Relaxed surfaces of Ag4Bi2O5 (Pnna)

Miller indices refer to the conventional cell with roughly a = 14.3 Å, b = 5.7 Å, c = 8.8 Å. A slab's termination, or an adsorbate's site, needn't be the most stable one. Unless it was free, the lattice is the bulk crystal's, which may come from another functional.

A (111) slab (80 Ag, 40 Bi and 100 O atoms), relaxed in r2SCAN with the first 75 atoms held:
220
Lattice="10.5008 0 0 3.2431 15.087 0 0 0 40.4749" pbc="T T F"
O 8.902 8.949 16.262
O 7.878 2.418 16.418
Ag 1.707 1.803 16.648
Bi 5.001 6.421 16.782
Bi 3.8 9.712 16.994
Ag 7.093 14.33 17.128
O 11.423 13.715 17.358
O 10.399 7.184 17.514
Ag 7.571 4.003 17.746
O 9.194 11.547 17.747
Bi 10.251 9.436 17.806
Ag 9.101 1.392 17.858
O 5.149 8.385 17.922
Ag 10.654 3.932 18.046
Ag 7.025 11.475 18.046
Ag 1.779 6.452 18.114
Ag 3.237 3.806 18.327
O 4.857 11.35 18.326
Bi 3.774 13.448 18.303
O 2.929 1.74 18.415
O 3.811 5.816 18.407
O 8.554 14.345 18.644
Ag 7.029 8.601 18.844
O 6.997 5.646 18.907
Bi 10.277 13.197 19.043
O 10.562 0.458 19.051
Bi 5.781 1.376 19.327
O 5.497 14.115 19.319
Ag 9.029 5.972 19.526
O 9.061 8.927 19.463
O 7.504 0.229 19.726
O 0.7 3.223 20.044
O 12.247 8.757 19.963
Ag 2.32 10.767 20.043
O 13.129 12.833 19.955
Bi 1.783 1.125 20.067
Ag 9.033 3.098 20.324
Ag 3.779 8.121 20.256
Ag 5.404 10.641 20.324
O 10.909 6.188 20.448
Ag 6.958 13.181 20.512
O 6.865 3.026 20.623
Bi 5.807 5.137 20.564
Ag 8.488 10.57 20.624
O 5.659 7.389 20.855
O 4.635 0.858 21.012
Ag 8.965 0.243 21.242
Bi 1.758 4.861 21.376
Bi 11.057 8.152 21.588
Ag 3.85 12.77 21.722
O 8.18 12.155 21.952
O 7.156 5.624 22.108
Ag 4.328 2.443 22.34
O 5.951 9.986 22.341
Bi 7.008 7.876 22.4
O 1.906 6.825 22.516
Ag 9.101 14.919 22.452
Ag 7.411 2.372 22.639
Ag 3.782 9.915 22.639
Ag 9.036 4.891 22.708
Ag 10.495 2.246 22.92
O 12.115 9.79 22.92
Bi 11.032 11.888 22.897
O 10.187 0.179 23.009
O 11.069 4.256 23.001
O 5.311 12.784 23.237
Ag 3.786 7.041 23.438
O 3.754 4.086 23.5
Bi 7.034 11.637 23.637
O 10.562 13.985 23.645
O 12.754 12.555 23.913
Bi 5.781 14.903 23.92
Ag 5.786 4.412 24.12
O 5.818 7.367 24.057
O 7.504 13.755 24.32
O 2.843 5.154 8.199
Ag 4.754 4.511 8.428
Ag 3.396 7.086 8.636
O 6.715 4.019 8.705
Bi 8.183 1.197 8.834
Ag 6.233 6.745 8.851
O 12.769 14.906 9.553
O 3.222 8.868 9.739
O 9.002 2.844 9.871
Bi 1.755 4.533 10.064
O 6.744 0.89 10.332
O 3.239 3.203 10.439
Ag 5.165 8.941 10.373
Bi 7.29 3.952 10.637
Ag 9.157 14.068 10.625
O 7.24 6.174 10.841
O 8.441 12.104 10.825
Ag 3.79 15.072 11
O 7.024 9.269 11.096
Ag 4.928 6.131 11.198
Bi 1.86 8.344 11.233
Ag 10.348 11.381 11.205
O 2.694 6.114 11.336
Ag 11.899 13.796 11.276
O 12.154 10.549 11.661
Ag 9.687 2.165 11.91
Ag 4.537 3.261 12.004
O 11.091 3.958 12.01
Bi 8.255 7.91 12.109
Bi 7.2 11.333 12.308
Ag 6.731 0.883 12.594
O 3.07 8.687 12.892
O 4.572 15.029 12.935
Ag 10.755 5.59 13.194
O 8.444 9.918 13.216
Bi 2.987 11.028 13.22
Ag 1.888 2.951 13.304
O 12.444 13.036 13.306
Ag 3.283 5.52 13.442
Ag 4.98 8.009 13.462
Ag 10.257 13.084 13.533
O 8.838 0.94 13.598
O 5.945 3.307 13.621
Bi 6.9 14.991 13.643
Ag 6.383 5.364 13.667
O 7.011 7.367 13.725
O 8.073 12.836 13.748
Ag 10.285 10.13 14.246
O 10.224 7.263 14.321
Bi 13.597 14.791 14.408
O 3.283 1.941 14.505
O 5.594 0.599 14.59
Bi 9.066 3.017 14.768
Ag 1.767 7.559 14.927
O 12.329 10.46 14.879
O 10.724 1.829 15.193
Bi 5.041 2.666 15.408
O 3.958 4.773 15.447
O 4.993 10.297 15.362
Ag 5.573 12.302 15.441
O 5.9 14.364 15.385
Ag 7.02 9.664 15.649
Ag 1.79 4.67 15.746
Ag 8.635 12.16 15.734
O 3.659 7.747 15.842
O 10.105 4.607 16.044
Bi 9.043 6.722 15.967
Ag 11.737 12.124 16.022
Ag 10.146 14.742 15.952
O 9.874 11.278 24.546
O 7.94 1.638 24.616
O 8.945 7.207 24.554
Ag 9.549 9.206 24.633
Bi 12.285 14.674 24.653
Ag 10.975 6.541 24.802
Ag 5.792 1.468 24.909
Ag 2.128 9.048 24.91
O 7.679 4.624 25.017
Bi 2.525 3.551 25.123
Ag 3.669 11.59 25.141
O 3.633 1.444 25.21
Ag 5.196 9.006 25.255
O 2.326 5.774 25.455
O 4.602 14.381 25.586
Ag 9.196 13.686 25.839
Bi 9.004 3.292 26.01
Bi 7.795 6.538 26.188
Ag 11.049 11.154 26.331
O 4.819 10.567 26.638
O 3.823 4.031 26.707
Ag 0.961 0.904 26.862
Bi 3.725 6.31 26.93
O 2.648 8.334 26.909
Ag 5.931 13.346 26.915
O 9.193 5.248 27.105
Ag 4.113 0.804 27.205
Ag 5.709 3.305 27.188
Ag 11.011 8.257 27.222
Bi 7.803 10.195 27.441
Ag 7.36 0.582 27.474
O 7.685 2.685 27.528
O 8.862 8.167 27.527
O 7.732 12.547 27.622
O 10.939 13.624 27.765
O 12.423 11.099 27.916
Bi 13.176 13.278 27.946
O 10.724 2.487 28.034
Ag 11.074 5.332 28.197
Bi 3.677 10.007 28.351
Ag 2.239 2.814 28.628
O 9.453 10.894 28.558
O 2.67 5.835 28.698
O 6.683 9.716 29.148
O 4.461 0.139 29.183
O 3.927 12.025 29.205
Bi 9.016 12.978 29.234
O 5.738 5.659 29.306
O 3.222 14.927 29.312
Ag 6.377 7.655 29.427
Ag 5.457 14.925 29.373
Ag 9.486 7.38 29.508
O 4.114 3.081 29.56
Ag 7.758 4.982 29.571
Bi 9.522 1.821 29.668
Ag 2.032 7.58 29.787
Ag 10.847 9.985 29.781
O 9.677 4.222 30.003
Ag 5.796 12.14 30.033
Bi 5.342 1.656 30.618
Bi 4.225 4.946 30.561
O 7.732 12.122 30.805
Ag 8.049 9.613 30.884
O 12.092 9.147 31.223
O 10.665 6.661 31.286
O 10.674 2.128 31.39
Ag 2.074 1.461 31.687
Ag 7.227 13.966 31.715
O 5.409 3.667 31.763
Bi 10.689 4.443 31.815
Ag 8.098 6.857 31.908
O 4.034 0.966 32.063
Ag 7.239 4.26 32.385
O 9.124 8.852 32.533
Bi 11.03 8.17 32.715
O 9.062 4.881 32.979

A (211) slab (48 Ag, 24 Bi and 60 O atoms), relaxed in r2SCAN with the first 68 atoms held:
132
Lattice="10.5008 0 0 -4.0146 17.2694 0 0 0 29.3712" pbc="T T F"
O -0.204 5.155 11.537
Ag 6.186 14.42 11.513
O 1.134 7.76 11.754
Bi 8.269 0.191 11.89
Bi 6.237 8.805 11.922
O 2.982 4.858 11.974
O 7.186 2.22 12.426
O 5.179 10.855 12.426
O 7.408 13.049 12.628
Ag 3.079 13.702 12.57
Ag 5.018 2.025 12.663
Ag 5.015 5.008 12.658
Ag 3.015 7.724 12.7
Ag 3.011 10.707 12.695
O -3.394 16.952 12.73
Ag 0.936 16.298 12.788
O 2.85 1.877 12.932
O 0.843 10.511 12.932
Bi 1.792 3.927 13.436
O 5.047 7.873 13.384
Bi -0.24 12.54 13.468
O 6.895 4.971 13.604
O 8.233 7.576 13.82
Ag -2.172 15.58 13.845
Ag -0.236 6.886 13.934
O 4.54 13.313 14.035
Bi 8.244 3.445 14.146
Bi 6.262 12.101 14.115
O 1.644 6.02 14.316
Ag 0.313 0.858 14.432
Ag -1.694 9.492 14.432
O 2.158 15.767 14.474
O 1.482 12.913 14.624
Ag 3.397 0.709 14.702
Ag 1.389 9.297 14.67
O -0.711 14.362 14.747
Ag 6.48 0.513 14.939
Ag 4.473 9.148 14.939
O -1.387 11.508 14.897
O 3.142 3.986 15.055
Bi 7.043 6.561 15.225
O 6.733 13.961 15.337
Bi 5.01 15.174 15.257
Ag 5.022 3.12 15.438
Ag 2.943 11.694 15.526
O 7.054 2.429 15.551
O 8.392 5.034 15.767
Bi 2.994 6.079 15.935
Bi 1.012 14.735 15.904
O -0.261 2.132 15.988
O 1.936 8.129 16.44
O -0.071 16.763 16.44
O 4.165 10.323 16.642
Ag -0.164 10.977 16.583
Ag 1.771 2.282 16.671
Ag -0.229 4.998 16.713
Ag -0.232 7.981 16.708
O 3.864 14.226 16.743
Ag -2.239 16.568 16.676
Ag -2.307 13.572 16.802
O 8.1 7.786 16.945
O 6.093 16.42 16.945
Bi 9.05 1.201 17.449
O 1.804 5.147 17.397
Bi 7.017 9.814 17.481
O 3.652 2.245 17.617
O 4.99 4.851 17.834
Ag 5.086 12.854 17.859
O 6.775 2.728 7.367
Bi 4.858 3.402 7.459
O 6.696 6.803 7.939
Ag 7.761 4.647 8.47
O 3.865 2.125 8.75
Ag 8.479 7.264 8.741
Ag 7.908 1.877 8.86
O 5.333 4.552 9.174
Bi 5.116 6.814 9.236
O 4.03 13.197 9.159
Bi 3.175 15.064 9.451
O -0.24 7.676 9.574
Ag 5.148 0.929 9.904
O 1.212 10.26 9.866
Ag 3.185 9.625 10.026
O 5.129 8.947 10.135
Bi 1.081 6.234 10.307
O 9.232 1.319 10.371
Ag 1.64 12.258 10.369
Ag 3.466 3.399 10.456
Ag 4.628 12.051 10.711
O 4.806 15.694 10.659
Ag 9.643 3.291 10.835
Ag 6.51 3.471 10.751
Ag 7.333 11.822 10.827
O 1.886 14.257 10.921
O 2.508 17.037 10.883
O 6.23 6.678 11.022
Bi -0.105 9.41 11.163
Bi 1.891 0.681 11.34
O -0.582 16.686 11.345
Ag 8.177 5.815 11.371
Ag 7.11 4.191 18.001
Bi 2.895 9.325 18.032
O 1.353 10.589 18.026
Bi 4.891 0.595 18.208
O 9.057 3.327 18.349
Ag 5.644 6.715 18.536
O -1.736 10.238 18.488
O -1.115 13.018 18.45
Ag 3.94 15.452 18.544
Ag 8.777 6.535 18.62
O 6.466 11.581 18.712
Ag 6.644 15.224 18.66
Ag 1.32 6.607 18.915
O 6.054 8.687 19
Ag -0.869 15.017 19.002
Bi 3.705 3.771 19.064
O 10.158 1.058 19.236
Ag 1.601 0.381 19.345
Ag -0.362 9.076 19.467
O -0.44 17.015 19.506
O 5.026 2.33 19.797
Bi -2.404 12.211 19.92
Bi -0.33 3.191 20.135
O -0.547 5.454 20.197
O -3.258 14.078 20.212
Ag 7.378 8.129 20.511
Ag 6.808 2.742 20.631
O 0.921 7.88 20.622
Ag 7.526 5.359 20.901
O 8.591 3.203 21.432
Bi -0.072 6.604 21.912
O 8.512 7.277 22.004

A (221) slab (64 Ag, 32 Bi and 80 O atoms), relaxed in r2SCAN with the first 93 atoms held:
176
Lattice="15.4317 0 0 -2.2068 18.2765 0 0 0 28.3357" pbc="T T F"
Ag 2.122 10.295 11.517
O 2.667 1.039 11.596
O 4.402 13.004 11.581
Ag 12.117 13.003 11.582
Bi 10.294 9.837 11.756
Bi 6.243 14.449 11.896
Ag -1.083 15.01 11.988
Ag 12.695 6.879 12.074
Ag 11.539 16.011 12.054
Bi 1.474 17.566 12.192
Bi -0.37 3.901 12.332
O 9.28 8.057 12.252
O 8.413 14.974 12.333
Ag 8.734 17.053 12.254
O 0.39 5.865 12.429
O 1.813 14.575 12.391
O 5.505 0.747 12.547
Ag 13.221 0.748 12.546
O 11.136 0.903 12.503
O 15.306 0.9 12.494
O 6.99 5.504 12.607
Ag 7.736 3.491 12.724
Ag 9.886 6.09 12.694
O 10.632 4.078 12.811
O 2.316 8.682 12.924
O 6.487 8.679 12.915
Ag 4.402 8.833 12.872
O 12.117 8.835 12.871
O 1.8 3.716 12.989
O 13.603 13.283 13.027
Bi 2.561 5.68 13.086
O 7.003 12.884 13.085
O 8.343 1.524 13.166
Bi 13.941 10.292 13.226
Ag 6.681 10.805 13.164
Ag 4.927 2.702 13.344
Ag 3.876 11.847 13.364
Ag 1.067 12.848 13.43
Bi 9.173 13.408 13.522
Bi 5.122 18.021 13.662
O -0.477 8.542 13.822
Ag 3.298 14.855 13.836
O 11.014 14.853 13.837
Ag 13.294 17.563 13.901
Ag 2.122 1.955 14.098
O 4.402 4.665 14.162
Ag 12.117 4.663 14.162
O 0.46 10.975 14.177
Bi 10.294 1.497 14.336
Bi 6.243 6.11 14.476
Ag 14.349 6.67 14.568
Ag 11.539 7.671 14.634
Ag 10.488 16.815 14.655
Ag 8.734 8.713 14.834
Bi 1.474 9.226 14.772
O 7.073 17.994 14.833
O 8.413 6.634 14.914
Bi 12.855 13.838 14.912
O 1.813 6.235 14.971
O -1.817 15.802 15.009
O 3.298 10.683 15.127
Ag 11.014 10.685 15.126
O 8.929 10.839 15.084
O 13.099 10.836 15.075
O 4.784 15.44 15.187
Ag 5.529 13.428 15.305
Ag 7.679 16.027 15.274
O 8.425 14.014 15.392
O 2.316 0.342 15.504
O 6.487 0.339 15.495
Ag 4.402 0.493 15.452
O 12.117 0.495 15.452
O 13.603 4.943 15.608
O -0.406 13.652 15.57
Ag 6.681 2.465 15.744
O 7.003 4.544 15.665
O 6.136 11.461 15.746
Bi 0.354 15.616 15.667
Bi 13.941 1.952 15.807
Ag 3.876 3.507 15.945
Ag 2.72 12.639 15.924
Ag 1.067 4.508 16.011
Bi 9.173 5.068 16.103
Bi 5.122 9.681 16.243
O 14.955 0.203 16.402
Ag 3.298 6.515 16.417
O 11.014 6.513 16.417
Ag 13.294 9.223 16.481
Ag -0.085 11.892 16.678
O 2.195 14.601 16.742
Ag 9.911 14.6 16.743
O 0.46 2.636 16.757
Bi 8.087 11.434 16.917
O 14.585 6.309 7.658
Bi 0.517 7.916 7.716
O 2.056 6.582 8.195
O 3.375 12.995 8.442
Ag -0.279 4.602 8.742
Bi 3.935 7.646 8.727
Ag 2.947 11.022 8.68
Ag 5.369 13.23 8.88
O 2.476 9.072 8.987
Ag 13.112 6.23 9.279
O -0.312 8.715 9.511
Ag 13.096 8.951 9.764
O 10.455 5.012 9.888
Ag 2.004 5.11 9.996
Ag 10.648 7.038 9.96
O 11.039 9.118 9.979
O 7 13.821 10.069
O 5.386 8.97 10.154
Ag 7.613 11.855 10.283
O 0.443 3.528 10.438
O 3.71 6.359 10.395
Bi 2.656 13.82 10.401
O 12.157 17.185 10.546
Bi 0.571 0.183 10.597
O 8.295 9.988 10.743
Ag 4.893 10.952 10.74
O 1.574 12.135 10.674
Bi 11.456 3.596 10.918
Ag 0.014 7.365 11.045
Bi 7.214 8.171 10.983
Ag 3.242 3.047 11.138
O -0.349 16.803 11.203
Ag 5.333 5.577 11.345
O 13.13 4.844 11.351
Bi 4.009 16.076 17.045
Ag 10.481 8.565 17.056
Ag 12.079 16.693 17.184
Ag 9.276 17.588 17.161
Bi 1.438 0.894 17.444
O 7.246 9.606 17.432
Ag 8.726 0.408 17.474
Bi 12.822 5.554 17.503
O 6.183 16.547 17.545
O 0.162 9.919 17.56
O 3.442 2.285 17.672
O 13.137 2.468 17.695
Bi 0.269 7.537 17.677
O 8.983 2.568 17.801
O 13.505 7.614 17.774
Ag 7.885 7.663 17.774
Ag 11.06 2.289 17.87
Ag 2.148 10.44 17.88
O 8.439 5.669 17.975
O 4.377 7.344 18.036
O 4.279 10.482 18.004
Ag 5.342 5.448 18.095
Ag 4.44 12.553 18.199
O 11.484 14.971 18.198
Ag 2.646 4.305 18.327
O -0.474 5.553 18.308
O 6.133 3.522 18.409
Ag 1.698 13.224 18.398
O 4.569 14.585 18.461
O 8.848 15.966 18.631
Ag -0.099 3.648 19.007
Ag 13.403 0.776 19.058
Bi 5.169 1.708 19.066
Bi 6.77 15.232 19.065
Bi 8.052 3.63 19.347
O 0.298 1.697 19.516
O 1.416 7.589 19.475
Bi 3.451 8.129 19.784
Ag 8.57 18.205 19.821
Bi 10.437 15.449 19.929
O 7.139 1.892 20.206
O 10.793 17.404 20.299
Ag 8.082 0.113 20.361
Ag 2.074 2.322 20.378
Ag 1.366 5.468 20.413
O 6.783 16.605 20.578
O 4.182 2.515 20.696
Ag 4.007 4.564 20.779
O 3.555 6.522 21.022
